Relaxed structures from a DFT study of these cases:
- a 2-atom Mn cluster on bare cubic TaN(100), distorted
- a single Mn adatom on bare cubic TaN(100), distorted
- a 3-atom Mn cluster on bare cubic TaN(100), distorted
- a 4-atom Mn cluster on bare cubic TaN(100), distorted
- a 5-atom Mn cluster on bare cubic TaN(100), distorted
- a 6-atom Mn cluster on bare cubic TaN(100), distorted

They can include metastable forms and reference structures, such as a clean host or a free molecule. Learned potentials proposed many of the starting structures, and made any amorphous part.

A slab (MnN48Ta48, net moment 3.8 μB), relaxed in PBEsol with the first 32 atoms held:
97
Lattice="12.4087 0 0 0 12.4087 0 0 0 23.4" pbc="T T F"
N 0 0 2
N 3.102 0 2
N 6.204 0 2
N 9.307 0 2
Ta 1.551 1.551 2
Ta 4.653 1.551 2
Ta 7.755 1.551 2
Ta 10.858 1.551 2
N 0 3.102 2
N 3.102 3.102 2
N 6.204 3.102 2
N 9.307 3.102 2
Ta 1.551 4.653 2
Ta 4.653 4.653 2
Ta 7.755 4.653 2
Ta 10.858 4.653 2
N 0 6.204 2
N 3.102 6.204 2
N 6.204 6.204 2
N 9.307 6.204 2
Ta 1.551 7.755 2
Ta 4.653 7.755 2
Ta 7.755 7.755 2
Ta 10.858 7.755 2
N 0 9.306 2
N 3.102 9.306 2
N 6.204 9.306 2
N 9.307 9.306 2
Ta 1.551 10.858 2
Ta 4.653 10.858 2
Ta 7.755 10.858 2
Ta 10.858 10.858 2
Ta 0.163 0 4.143
Ta 6.362 0 4.146
N 4.668 1.382 4.12
N 10.879 1.378 4.119
N 1.551 1.72 4.109
N 7.748 1.714 4.111
N 1.546 4.495 4.123
N 7.755 4.485 4.113
N 4.672 4.826 4.115
N 10.873 4.816 4.127
Ta 0.161 6.204 4.121
Ta 6.367 6.204 4.143
N 4.672 7.582 4.115
N 10.873 7.592 4.127
N 1.546 7.914 4.123
N 7.755 7.923 4.113
N 1.551 10.689 4.109
N 7.748 10.694 4.111
N 4.668 11.026 4.12
N 10.879 11.03 4.119
Ta 2.983 0 4.181
Ta 9.189 0 4.181
Ta 3.216 3.11 4.204
Ta 6.066 3.101 4.158
Ta 9.428 3.097 4.203
Ta 12.274 3.11 4.161
Ta 2.971 6.204 4.187
Ta 9.195 6.204 4.187
Ta 3.216 9.298 4.204
Ta 6.066 9.308 4.158
Ta 9.428 9.311 4.202
Ta 12.274 9.298 4.161
Ta 1.609 1.554 6.2
Ta 4.595 1.61 6.212
Ta 7.814 1.566 6.201
Ta 10.794 1.61 6.211
Ta 4.602 4.593 6.208
Ta 7.807 4.633 6.202
N 12.398 6.204 6.218
Ta 4.602 7.815 6.208
Ta 7.807 7.776 6.201
Ta 4.595 10.799 6.212
Ta 7.814 10.843 6.201
Ta 10.794 10.798 6.211
Ta 1.609 10.854 6.2
Ta 1.663 4.597 6.275
Ta 10.755 4.551 6.267
Ta 1.663 7.811 6.275
Ta 10.755 7.858 6.267
N 0.012 0 6.385
N 6.215 0 6.385
N 0.001 3.077 6.427
N 6.222 6.204 6.384
N 0.001 9.331 6.426
N 3.13 0 6.543
N 9.322 0 6.539
N 6.202 3.094 6.467
N 3.162 6.204 6.497
N 9.303 6.204 6.501
N 6.202 9.315 6.467
N 3.101 3.081 6.673
N 9.264 3.082 6.674
N 3.101 9.327 6.672
N 9.264 9.326 6.674
Mn 0.06 6.204 8.062

A slab (MnN48Ta48, net moment 3.6 μB), relaxed in PBEsol with the first 32 atoms held:
97
Lattice="12.4087 0 0 0 12.4087 0 0 0 23.4" pbc="T T F"
N 0 0 2
N 3.102 0 2
N 6.204 0 2
N 9.307 0 2
Ta 1.551 1.551 2
Ta 4.653 1.551 2
Ta 7.755 1.551 2
Ta 10.858 1.551 2
N 0 3.102 2
N 3.102 3.102 2
N 6.204 3.102 2
N 9.307 3.102 2
Ta 1.551 4.653 2
Ta 4.653 4.653 2
Ta 7.755 4.653 2
Ta 10.858 4.653 2
N 0 6.204 2
N 3.102 6.204 2
N 6.204 6.204 2
N 9.307 6.204 2
Ta 1.551 7.755 2
Ta 4.653 7.755 2
Ta 7.755 7.755 2
Ta 10.858 7.755 2
N 0 9.306 2
N 3.102 9.306 2
N 6.204 9.306 2
N 9.307 9.306 2
Ta 1.551 10.858 2
Ta 4.653 10.858 2
Ta 7.755 10.858 2
Ta 10.858 10.858 2
Ta 2.958 0.006 4.139
N 4.646 1.387 4.127
N 10.848 1.376 4.113
N 1.566 1.716 4.13
N 7.777 1.729 4.115
Ta 3.26 3.102 4.115
Ta 9.48 3.102 4.135
N 1.566 4.488 4.13
N 7.777 4.475 4.115
N 4.647 4.816 4.127
N 10.849 4.827 4.112
Ta 2.959 6.197 4.139
Ta 9.151 6.206 4.141
N 4.65 7.584 4.113
N 10.845 7.583 4.111
N 1.571 7.929 4.127
N 7.776 7.931 4.12
Ta 3.259 9.307 4.134
Ta 9.48 9.306 4.142
N 1.57 10.683 4.127
N 7.776 10.681 4.12
N 4.651 11.029 4.112
N 10.845 11.029 4.111
Ta 9.151 12.406 4.141
Ta 6.321 0.01 4.206
Ta 6.076 3.102 4.218
Ta 12.296 3.102 4.196
Ta 0.116 6.207 4.211
Ta 6.322 6.194 4.207
Ta 6.095 9.306 4.205
Ta 12.293 9.306 4.193
Ta 0.116 12.406 4.211
Ta 7.7 1.503 6.204
Ta 10.929 1.531 6.2
N 3.064 3.102 6.215
Ta 7.7 4.701 6.204
Ta 10.929 4.673 6.2
Ta 1.464 7.699 6.214
Ta 7.678 7.724 6.206
Ta 10.925 7.74 6.2
Ta 4.719 7.795 6.2
Ta 4.718 10.818 6.199
Ta 1.464 10.914 6.215
Ta 7.678 10.889 6.206
Ta 10.924 10.872 6.2
Ta 1.44 1.44 6.263
Ta 4.774 1.56 6.285
Ta 4.774 4.645 6.284
Ta 1.441 4.764 6.263
N 9.34 3.102 6.373
N 3.104 6.23 6.375
N 9.292 6.214 6.43
N 3.105 9.306 6.386
N 9.322 9.306 6.38
N 3.103 12.383 6.375
N 9.292 12.399 6.43
N 0.008 3.102 6.514
N 6.301 3.102 6.553
N 6.184 6.218 6.625
N 0.012 9.306 6.563
N 6.24 9.307 6.609
N 6.184 12.395 6.624
N 12.361 6.226 6.695
N 12.36 12.386 6.697
Mn 3.216 3.103 8.059

A slab (MnN48Ta48, net moment 1.5 μB), relaxed in PBEsol with the first 32 atoms held:
97
Lattice="12.4087 0 0 0 12.4087 0 0 0 23.4" pbc="T T F"
N 0 0 2
N 3.102 0 2
N 6.204 0 2
N 9.307 0 2
Ta 1.551 1.551 2
Ta 4.653 1.551 2
Ta 7.755 1.551 2
Ta 10.858 1.551 2
N 0 3.102 2
N 3.102 3.102 2
N 6.204 3.102 2
N 9.307 3.102 2
Ta 1.551 4.653 2
Ta 4.653 4.653 2
Ta 7.755 4.653 2
Ta 10.858 4.653 2
N 0 6.204 2
N 3.102 6.204 2
N 6.204 6.204 2
N 9.307 6.204 2
Ta 1.551 7.755 2
Ta 4.653 7.755 2
Ta 7.755 7.755 2
Ta 10.858 7.755 2
N 0 9.306 2
N 3.102 9.306 2
N 6.204 9.306 2
N 9.307 9.306 2
Ta 1.551 10.858 2
Ta 4.653 10.858 2
Ta 7.755 10.858 2
Ta 10.858 10.858 2
Ta 2.958 0.012 4.136
N 4.653 1.399 4.13
N 10.832 1.365 4.113
N 1.547 1.72 4.103
N 7.78 1.708 4.092
Ta 3.259 3.102 4.12
N 1.546 4.484 4.103
N 7.78 4.496 4.092
N 4.654 4.805 4.13
N 10.833 4.838 4.113
Ta 2.958 6.191 4.136
Ta 9.148 6.229 4.132
N 4.637 7.579 4.121
N 10.849 7.594 4.119
N 1.571 7.918 4.117
N 7.752 7.933 4.11
Ta 3.248 9.307 4.133
Ta 9.453 9.306 4.146
N 1.569 10.694 4.117
N 7.752 10.68 4.11
N 4.638 11.034 4.121
N 10.85 11.018 4.119
Ta 9.149 12.384 4.132
Ta 6.317 0.028 4.207
Ta 9.464 3.102 4.155
Ta 12.276 3.102 4.192
Ta 0.108 6.21 4.202
Ta 6.317 6.177 4.207
Ta 6.082 9.306 4.213
Ta 12.297 9.306 4.204
Ta 0.108 12.403 4.202
Ta 6.101 3.102 4.269
Ta 1.452 1.492 6.185
Ta 7.779 1.498 6.244
Ta 10.938 1.548 6.2
N 2.954 3.102 6.248
Ta 1.452 4.711 6.184
Ta 7.779 4.706 6.243
Ta 10.938 4.655 6.199
Ta 1.472 7.723 6.203
Ta 4.733 7.833 6.208
Ta 7.696 7.762 6.197
Ta 10.939 7.779 6.21
Ta 4.732 10.779 6.207
Ta 10.939 10.833 6.21
Ta 1.472 10.888 6.204
Ta 7.696 10.851 6.197
N 3.1 0.013 6.366
Ta 4.729 1.624 6.353
N 9.385 3.101 6.381
Ta 4.728 4.579 6.353
N 3.1 6.19 6.366
N 9.329 6.257 6.41
N 3.096 9.306 6.408
N 9.331 9.306 6.43
N 9.329 12.355 6.41
N 6.173 6.231 6.52
N 6.173 12.381 6.52
N 0.015 3.102 6.562
N 12.377 6.225 6.648
N 0.033 9.306 6.625
N 12.377 12.387 6.649
N 6.243 9.306 6.655
N 5.051 3.102 7.694
Mn 6.783 3.102 7.806

A slab (MnN48Ta48, net moment 3.1 μB), relaxed in r2SCAN+rVV10 with the first 32 atoms held:
97
Lattice="12.4087 0 0 0 12.4087 0 0 0 23.4" pbc="T T F"
N 0 0 2
N 3.102 0 2
N 6.204 0 2
N 9.307 0 2
Ta 1.551 1.551 2
Ta 4.653 1.551 2
Ta 7.755 1.551 2
Ta 10.858 1.551 2
N 0 3.102 2
N 3.102 3.102 2
N 6.204 3.102 2
N 9.307 3.102 2
Ta 1.551 4.653 2
Ta 4.653 4.653 2
Ta 7.755 4.653 2
Ta 10.858 4.653 2
N 0 6.204 2
N 3.102 6.204 2
N 6.204 6.204 2
N 9.307 6.204 2
Ta 1.551 7.755 2
Ta 4.653 7.755 2
Ta 7.755 7.755 2
Ta 10.858 7.755 2
N 0 9.306 2
N 3.102 9.306 2
N 6.204 9.306 2
N 9.307 9.306 2
Ta 1.551 10.858 2
Ta 4.653 10.858 2
Ta 7.755 10.858 2
Ta 10.858 10.858 2
Ta 2.902 0.014 4.147
N 4.615 1.384 4.099
N 1.575 1.749 4.118
N 7.772 1.731 4.135
Ta 3.305 3.118 4.147
Ta 9.462 3.107 4.123
N 1.574 4.471 4.129
N 4.619 4.841 4.116
N 10.85 4.841 4.121
Ta 2.911 6.206 4.148
Ta 9.151 6.223 4.117
N 4.625 7.572 4.111
N 7.762 7.939 4.138
N 1.599 7.958 4.112
Ta 3.324 9.31 4.148
Ta 9.459 9.306 4.126
N 1.597 10.67 4.136
N 10.844 11.031 4.13
N 4.615 11.055 4.101
Ta 9.147 12.407 4.116
Ta 0.139 -0.001 4.225
Ta 6.294 0.01 4.241
N 10.846 1.376 4.158
Ta 6.054 3.111 4.199
N 7.775 4.49 4.158
Ta 0.145 6.218 4.22
Ta 6.295 6.197 4.249
N 10.851 7.589 4.16
Ta 6.067 9.315 4.198
Ta 12.314 9.308 4.247
N 7.771 10.687 4.165
Ta 12.304 3.102 4.256
Ta 7.639 1.437 6.239
Ta 10.937 1.607 6.227
N 3.118 3.1 6.231
Ta 10.94 4.57 6.206
Ta 7.646 4.75 6.244
Ta 7.643 7.647 6.237
Ta 1.457 7.748 6.213
Ta 4.749 7.704 6.22
Ta 10.96 7.825 6.236
Ta 1.46 10.848 6.226
Ta 10.963 10.769 6.22
Ta 4.761 10.915 6.216
Ta 4.79 1.449 6.294
Ta 1.438 1.466 6.276
Ta 1.439 4.724 6.27
Ta 4.787 4.744 6.291
Ta 7.641 10.954 6.251
N 9.314 3.098 6.368
N 3.081 6.233 6.386
N 9.303 6.206 6.377
N 3.137 9.307 6.357
N 9.315 9.305 6.364
N 3.085 12.369 6.373
N 9.3 12.402 6.378
N 6.259 3.1 6.512
N 0.049 3.096 6.628
N 12.343 6.214 6.635
N 6.243 9.303 6.559
N 12.343 12.385 6.644
N 0.051 9.3 6.758
N 6.192 6.225 6.876
N 6.195 12.387 6.901
Mn 3.128 3.057 8.225

A slab (MnN48Ta48, net moment 4 μB), relaxed in RPBE with the first 32 atoms held:
97
Lattice="12.4087 0 0 0 12.4087 0 0 0 23.4" pbc="T T F"
N 0 0 2
N 3.102 0 2
N 6.204 0 2
N 9.307 0 2
Ta 1.551 1.551 2
Ta 4.653 1.551 2
Ta 7.755 1.551 2
Ta 10.858 1.551 2
N 0 3.102 2
N 3.102 3.102 2
N 6.204 3.102 2
N 9.307 3.102 2
Ta 1.551 4.653 2
Ta 4.653 4.653 2
Ta 7.755 4.653 2
Ta 10.858 4.653 2
N 0 6.204 2
N 3.102 6.204 2
N 6.204 6.204 2
N 9.307 6.204 2
Ta 1.551 7.755 2
Ta 4.653 7.755 2
Ta 7.755 7.755 2
Ta 10.858 7.755 2
N 0 9.306 2
N 3.102 9.306 2
N 6.204 9.306 2
N 9.307 9.306 2
Ta 1.551 10.858 2
Ta 4.653 10.858 2
Ta 7.755 10.858 2
Ta 10.858 10.858 2
N 4.639 7.595 4.147
N 4.641 11.017 4.147
Ta 2.965 0.01 4.199
N 4.64 1.4 4.153
N 10.841 1.391 4.152
N 1.565 1.711 4.183
N 7.771 1.718 4.174
Ta 3.256 3.102 4.177
Ta 9.465 3.102 4.188
N 1.564 4.492 4.183
N 7.77 4.485 4.174
N 4.641 4.803 4.153
N 10.843 4.813 4.152
Ta 2.965 6.193 4.199
Ta 9.162 6.205 4.198
N 10.838 7.598 4.155
N 1.577 7.921 4.189
N 7.775 7.922 4.185
Ta 3.264 9.307 4.189
Ta 9.466 9.307 4.195
N 1.576 10.691 4.189
N 7.773 10.69 4.185
N 10.839 11.014 4.155
Ta 9.162 12.406 4.198
Ta 6.291 0.007 4.274
Ta 6.079 3.101 4.264
Ta 12.302 3.101 4.25
Ta 0.095 6.206 4.273
Ta 6.291 6.197 4.274
Ta 6.098 9.306 4.258
Ta 12.302 9.306 4.253
Ta 0.095 12.406 4.273
Ta 7.669 1.466 6.321
Ta 10.938 1.49 6.302
N 3.091 3.102 6.306
Ta 7.67 4.737 6.321
Ta 10.938 4.714 6.302
Ta 1.453 7.683 6.329
Ta 4.738 7.728 6.303
Ta 7.661 7.682 6.328
Ta 10.945 7.706 6.307
Ta 1.453 10.93 6.33
Ta 4.737 10.884 6.304
Ta 7.661 10.93 6.329
Ta 10.945 10.906 6.308
Ta 1.427 1.43 6.384
Ta 4.766 1.47 6.385
N 9.326 3.102 6.424
Ta 4.766 4.734 6.385
Ta 1.427 4.772 6.384
N 3.118 9.306 6.443
N 9.322 9.306 6.431
N 3.095 6.231 6.509
N 3.095 12.381 6.509
N 6.26 3.102 6.619
N 12.407 3.102 6.614
N 9.295 6.213 6.556
N 9.294 12.399 6.556
N 0.016 9.306 6.682
N 6.234 9.306 6.702
N 6.199 6.224 6.964
N 12.373 6.221 6.977
N 6.199 12.388 6.964
N 12.372 12.391 6.977
Mn 3.198 3.102 8.274

A slab (Mn2N48Ta48, net moment 7.6 μB), relaxed in PBEsol with the first 32 atoms held:
98
Lattice="12.4087 0 0 0 12.4087 0 0 0 23.4" pbc="T T F"
N 0 0 2
N 3.102 0 2
N 6.204 0 2
N 9.307 0 2
Ta 1.551 1.551 2
Ta 4.653 1.551 2
Ta 7.755 1.551 2
Ta 10.858 1.551 2
N 0 3.102 2
N 3.102 3.102 2
N 6.204 3.102 2
N 9.307 3.102 2
Ta 1.551 4.653 2
Ta 4.653 4.653 2
Ta 7.755 4.653 2
Ta 10.858 4.653 2
N 0 6.204 2
N 3.102 6.204 2
N 6.204 6.204 2
N 9.307 6.204 2
Ta 1.551 7.755 2
Ta 4.653 7.755 2
Ta 7.755 7.755 2
Ta 10.858 7.755 2
N 0 9.306 2
N 3.102 9.306 2
N 6.204 9.306 2
N 9.307 9.306 2
Ta 1.551 10.858 2
Ta 4.653 10.858 2
Ta 7.755 10.858 2
Ta 10.858 10.858 2
Ta 6.347 0.006 4.13
N 4.653 1.391 4.128
N 10.869 1.377 4.107
N 1.54 1.725 4.108
N 7.756 1.71 4.128
Ta 6.061 3.096 4.13
Ta 12.246 3.106 4.145
N 1.535 4.482 4.113
N 7.749 4.493 4.135
N 4.664 4.818 4.142
N 10.873 4.828 4.115
Ta 0.163 6.206 4.148
Ta 6.345 6.202 4.141
N 4.657 7.587 4.121
N 10.875 7.586 4.113
N 1.534 7.924 4.114
N 7.752 7.924 4.12
Ta 6.064 9.308 4.141
Ta 12.246 9.305 4.148
N 1.535 10.683 4.115
N 7.745 10.692 4.142
N 4.66 11.017 4.135
N 10.873 11.029 4.113
Ta 0.163 12.404 4.145
Ta 2.983 -0.001 4.192
Ta 3.228 3.113 4.205
Ta 9.426 3.103 4.192
Ta 2.985 6.197 4.196
Ta 9.195 6.205 4.202
Ta 3.213 9.305 4.202
Ta 9.424 9.314 4.196
Ta 9.18 12.397 4.205
Ta 1.583 1.55 6.193
Ta 10.825 1.552 6.193
Ta 1.589 4.664 6.202
Ta 10.797 4.679 6.206
Ta 7.831 7.7 6.21
Ta 10.793 7.743 6.206
Ta 1.615 7.768 6.206
Ta 4.577 7.811 6.211
Ta 1.612 10.831 6.206
Ta 10.82 10.847 6.201
Ta 7.913 1.485 6.3
Ta 4.495 1.617 6.3
N 6.248 3.142 6.252
Ta 4.543 4.598 6.282
Ta 7.863 4.762 6.255
Ta 4.546 10.748 6.255
Ta 7.865 10.912 6.281
N 6.161 12.369 6.252
N 12.38 3.115 6.422
N 0.015 6.216 6.425
N 6.199 6.219 6.381
N 6.21 9.292 6.381
N 12.394 9.295 6.426
N 0.029 12.396 6.421
N 9.321 3.114 6.52
N 3.088 12.397 6.52
N 2.991 3.118 6.604
N 3.111 6.203 6.572
N 9.298 9.308 6.573
N 9.418 12.393 6.603
N 9.355 6.229 6.689
N 3.054 9.282 6.691
Mn 6.229 0.251 8.109
Mn 6.179 2.851 8.109

A slab (Mn2N48Ta48, net moment 7.3 μB), relaxed in PBEsol with the first 32 atoms held:
98
Lattice="12.4087 0 0 0 12.4087 0 0 0 23.4" pbc="T T F"
N 0 0 2
N 3.102 0 2
N 6.204 0 2
N 9.307 0 2
Ta 1.551 1.551 2
Ta 4.653 1.551 2
Ta 7.755 1.551 2
Ta 10.858 1.551 2
N 0 3.102 2
N 3.102 3.102 2
N 6.204 3.102 2
N 9.307 3.102 2
Ta 1.551 4.653 2
Ta 4.653 4.653 2
Ta 7.755 4.653 2
Ta 10.858 4.653 2
N 0 6.204 2
N 3.102 6.204 2
N 6.204 6.204 2
N 9.307 6.204 2
Ta 1.551 7.755 2
Ta 4.653 7.755 2
Ta 7.755 7.755 2
Ta 10.858 7.755 2
N 0 9.306 2
N 3.102 9.306 2
N 6.204 9.306 2
N 9.307 9.306 2
Ta 1.551 10.858 2
Ta 4.653 10.858 2
Ta 7.755 10.858 2
Ta 10.858 10.858 2
Ta 0.151 -0.001 4.146
Ta 2.945 0 4.14
N 4.648 1.386 4.126
N 10.849 1.384 4.118
N 1.555 1.706 4.125
N 7.762 1.715 4.114
N 1.557 4.488 4.106
N 7.763 4.489 4.111
N 4.637 4.82 4.118
N 10.844 4.821 4.12
Ta 2.949 6.204 4.141
Ta 9.149 6.204 4.146
N 4.638 7.589 4.118
N 10.844 7.588 4.12
N 1.556 7.921 4.106
N 7.762 7.919 4.11
N 1.555 10.702 4.125
N 7.763 10.694 4.114
N 4.648 11.022 4.126
N 10.848 11.024 4.118
Ta 6.326 0 4.183
Ta 9.155 0 4.153
Ta 3.239 3.09 4.162
Ta 6.086 3.103 4.195
Ta 9.445 3.101 4.168
Ta 12.289 3.092 4.201
Ta 0.122 6.204 4.179
Ta 6.325 6.204 4.175
Ta 3.239 9.319 4.162
Ta 6.086 9.306 4.195
Ta 9.445 9.307 4.168
Ta 12.289 9.317 4.201
N 3.159 0 6.248
Ta 7.699 1.575 6.204
Ta 10.869 1.661 6.244
Ta 4.714 4.596 6.212
Ta 7.703 4.633 6.203
Ta 10.892 4.614 6.212
Ta 1.498 4.681 6.195
Ta 1.498 7.728 6.195
Ta 4.714 7.812 6.212
Ta 7.703 7.775 6.203
Ta 10.892 7.795 6.211
Ta 10.869 10.748 6.244
Ta 7.699 10.833 6.204
N 12.337 0 6.295
Ta 4.75 1.642 6.253
Ta 1.494 1.692 6.315
Ta 1.494 10.717 6.314
Ta 4.75 10.767 6.253
N 9.283 0 6.377
N 3.112 3.146 6.447
N 3.105 6.204 6.401
N 9.29 6.204 6.407
N 3.112 9.263 6.447
N 6.207 0 6.506
N 9.291 3.123 6.499
N 6.189 6.204 6.529
N 12.375 6.204 6.545
N 9.291 9.286 6.499
N 12.406 3.171 6.604
N 12.406 9.237 6.604
N 6.239 3.124 6.676
N 6.239 9.285 6.676
Mn 0.28 0 8.127
Mn 2.821 0 8.081

A slab (Mn2N48Ta48, net moment 7.3 μB), relaxed in PBEsol with the first 32 atoms held:
98
Lattice="12.4087 0 0 0 12.4087 0 0 0 23.4" pbc="T T F"
N 0 0 2
N 3.102 0 2
N 6.204 0 2
N 9.307 0 2
Ta 1.551 1.551 2
Ta 4.653 1.551 2
Ta 7.755 1.551 2
Ta 10.858 1.551 2
N 0 3.102 2
N 3.102 3.102 2
N 6.204 3.102 2
N 9.307 3.102 2
Ta 1.551 4.653 2
Ta 4.653 4.653 2
Ta 7.755 4.653 2
Ta 10.858 4.653 2
N 0 6.204 2
N 3.102 6.204 2
N 6.204 6.204 2
N 9.307 6.204 2
Ta 1.551 7.755 2
Ta 4.653 7.755 2
Ta 7.755 7.755 2
Ta 10.858 7.755 2
N 0 9.306 2
N 3.102 9.306 2
N 6.204 9.306 2
N 9.307 9.306 2
Ta 1.551 10.858 2
Ta 4.653 10.858 2
Ta 7.755 10.858 2
Ta 10.858 10.858 2
Ta 2.95 -0.001 4.136
Ta 9.144 0.002 4.14
N 4.65 1.376 4.119
N 10.845 1.381 4.117
N 1.555 1.726 4.119
N 7.767 1.721 4.116
Ta 3.254 3.102 4.136
Ta 9.469 3.099 4.14
N 1.57 4.485 4.143
N 7.769 4.476 4.115
N 4.644 4.819 4.133
N 10.84 4.825 4.115
Ta 2.948 6.214 4.127
Ta 9.145 6.2 4.139
N 4.653 7.591 4.127
N 10.847 7.578 4.106
N 1.551 7.919 4.127
N 7.766 7.933 4.106
Ta 3.256 9.296 4.127
Ta 9.468 9.311 4.139
N 1.56 10.691 4.133
N 7.773 10.685 4.115
N 4.634 11.025 4.144
N 10.844 11.034 4.115
Ta 0.116 0.001 4.209
Ta 6.088 3.101 4.209
Ta 12.298 3.114 4.206
Ta 0.13 6.192 4.209
Ta 6.322 6.206 4.198
Ta 6.074 9.318 4.209
Ta 12.291 9.304 4.198
Ta 6.315 12.397 4.206
Ta 1.48 1.51 6.206
Ta 7.687 1.539 6.203
Ta 4.725 1.592 6.206
Ta 10.927 1.563 6.204
Ta 4.754 4.543 6.249
Ta 7.692 4.646 6.202
Ta 10.898 4.628 6.201
N 3.141 6.165 6.246
Ta 7.724 7.735 6.189
Ta 10.889 7.776 6.189
N 3.063 9.346 6.245
Ta 7.716 10.883 6.201
Ta 10.921 10.864 6.202
Ta 1.45 10.968 6.249
Ta 1.436 4.699 6.282
Ta 1.387 7.702 6.296
Ta 4.818 7.809 6.296
Ta 4.769 10.811 6.283
N 3.103 0.015 6.38
N 9.297 0.011 6.418
N 3.102 3.087 6.38
N 9.316 3.091 6.419
N 9.282 6.19 6.418
N 9.332 9.321 6.419
N 6.213 6.187 6.535
N 12.4 9.324 6.535
N 0.012 3.105 6.599
N 12.293 6.191 6.58
N 6.321 9.32 6.581
N 6.192 12.406 6.598
N 12.358 0.028 6.656
N 6.255 3.074 6.657
Mn 3.059 6.464 8.092
Mn 3.147 9.047 8.091

A slab (Mn2N48Ta48, net moment 7.4 μB), relaxed in PBEsol with the first 32 atoms held:
98
Lattice="12.4087 0 0 0 12.4087 0 0 0 23.4" pbc="T T F"
N 0 0 2
N 3.102 0 2
N 6.204 0 2
N 9.307 0 2
Ta 1.551 1.551 2
Ta 4.653 1.551 2
Ta 7.755 1.551 2
Ta 10.858 1.551 2
N 0 3.102 2
N 3.102 3.102 2
N 6.204 3.102 2
N 9.307 3.102 2
Ta 1.551 4.653 2
Ta 4.653 4.653 2
Ta 7.755 4.653 2
Ta 10.858 4.653 2
N 0 6.204 2
N 3.102 6.204 2
N 6.204 6.204 2
N 9.307 6.204 2
Ta 1.551 7.755 2
Ta 4.653 7.755 2
Ta 7.755 7.755 2
Ta 10.858 7.755 2
N 0 9.306 2
N 3.102 9.306 2
N 6.204 9.306 2
N 9.307 9.306 2
Ta 1.551 10.858 2
Ta 4.653 10.858 2
Ta 7.755 10.858 2
Ta 10.858 10.858 2
Ta 0.167 0.004 4.139
N 4.664 1.388 4.134
N 10.879 1.377 4.115
N 1.536 1.729 4.115
N 7.737 1.717 4.144
Ta 6.058 3.103 4.135
Ta 12.244 3.104 4.141
N 1.54 4.482 4.115
N 7.756 4.479 4.121
N 4.656 4.827 4.121
N 10.872 4.825 4.115
Ta 0.168 6.202 4.141
Ta 6.354 6.202 4.134
N 4.675 7.59 4.145
N 10.875 7.577 4.115
N 1.532 7.929 4.115
N 7.747 7.919 4.134
Ta 6.058 9.318 4.125
Ta 12.245 9.303 4.14
N 1.542 10.679 4.106
N 7.76 10.695 4.126
N 4.652 11.02 4.126
N 10.87 11.036 4.105
Ta 6.354 12.397 4.124
Ta 2.984 -0.001 4.196
Ta 9.18 0.012 4.21
Ta 3.218 3.103 4.211
Ta 9.42 3.089 4.204
Ta 2.991 6.217 4.203
Ta 9.193 6.204 4.21
Ta 3.231 9.294 4.21
Ta 9.428 9.307 4.196
N 6.165 0.034 6.241
Ta 1.62 1.567 6.203
Ta 10.818 1.568 6.201
Ta 4.581 4.605 6.208
Ta 1.621 4.654 6.203
Ta 7.832 4.7 6.208
Ta 10.792 4.651 6.203
Ta 1.594 7.74 6.201
Ta 10.793 7.741 6.202
N 6.246 9.272 6.242
Ta 10.828 10.845 6.189
Ta 1.584 10.869 6.19
Ta 7.871 1.497 6.285
Ta 4.556 1.663 6.253
Ta 7.856 7.643 6.253
Ta 4.54 7.81 6.286
Ta 4.493 10.796 6.295
Ta 7.918 10.918 6.294
N 0.031 0.014 6.417
N 6.21 3.117 6.376
N 12.396 3.113 6.418
N 0.016 6.193 6.417
N 6.202 6.189 6.374
N 12.381 9.292 6.419
N 3.095 0.015 6.525
N 9.317 9.291 6.526
N 9.424 0.012 6.593
N 9.297 3.099 6.586
N 3.115 6.207 6.584
N 2.989 9.294 6.595
N 3.055 3.128 6.671
N 9.358 6.178 6.669
Mn 6.176 9.56 8.095
Mn 6.239 12.16 8.096
